Tetragonal Rb2CdF2I2 from first principles

Rb2CdF2I2 was modelled from Rb2CdF2Cl2 (I4/mmm; itself a constructed crystal) by replacing Cl by I.

How was it computed?
Structure relaxed by r2SCAN in our DFT code. Relaxed separately: the hybrid HSE06 (our DFT code), PBEsol (our DFT code) and the hybrid B3LYP+SOC (our DFT code).

Computing times, on virtual CPUs of a shared Intel Xeon server
Method | k-points | One run
r2SCAN (our DFT code) | 5×5×5 | 68 s on 1 CPU
PBEsol (our DFT code) | 5×5×5 | 36 s on 1 CPU
r2SCAN+D3(BJ) (our DFT code) | 5×5×5 | 35 s on 1 CPU
HSE06 (our DFT code) | 4×4×4 | 61 s on 2 CPUs
B3LYP+SOC (our DFT code) | 4×4×4 | 2.2 min on 8 CPUs
One run is the wall time to compute the 7-atom cell from scratch, at fixed geometry with those k-points, plus any analysis of its bands, orbitals and charges, which differs between methods. Semilocal runs correct the energies, forces and stresses of HSE06 (our DFT code) and B3LYP+SOC (our DFT code) for a coarse k-mesh, and a single run's time leaves them out.

The formation energy's elemental references include the I2 molecule. B3LYP is a global hybrid with parameters that were fitted to molecules. The HSE06 k-mesh is coarse, which can put its gap about 0.05 eV off.

Where are the atoms?
The crystal is tetragonal, I4/mmm (No. 139), with a = 4.816 Å, c = 17.389 Å. Its sites are F 4c (0, 1/2, 0); I 4e (0, 0, 0.1640); Rb 4e (0, 0, 0.3960); Cd 2a (0, 0, 0).

What does the calculation predict?
Property | Method and value
Band gap (eV) | r2SCAN gives 3.06, HSE06 gives 3.76, PBEsol gives 2.51, B3LYP+SOC gives 3.74
Formation energy (eV/atom) | r2SCAN gives −2.097, HSE06 gives −1.946, PBEsol gives −1.884
Volume per atom (Å³) | r2SCAN gives 28.81, HSE06 gives 29.97, PBEsol gives 27.98, B3LYP+SOC gives 35.34
Mean static permittivity | r2SCAN gives 7.6, PBEsol gives 8.4
Bulk modulus (GPa) | HSE06 gives 12, PBEsol gives 17
Harmonic-mean electron mass (m_e) | r2SCAN gives 0.426, HSE06 gives 0.408, PBEsol gives 0.375
Harmonic-mean hole mass (m_e) | HSE06 gives 1.60
Long-wavelength refractive index | r2SCAN gives 1.76, PBEsol gives 1.85

In r2SCAN the gap is nearly direct; the valence edge is mainly I p. BEEF-vdW in the program VASP disagrees on the harmonic-mean hole mass, giving 2.14 m_e.

What is known of its stability?
At 0 K, r2SCAN finds no imaginary vibration at the zone centre, though B3LYP+SOC finds almost no stiffness against one strain.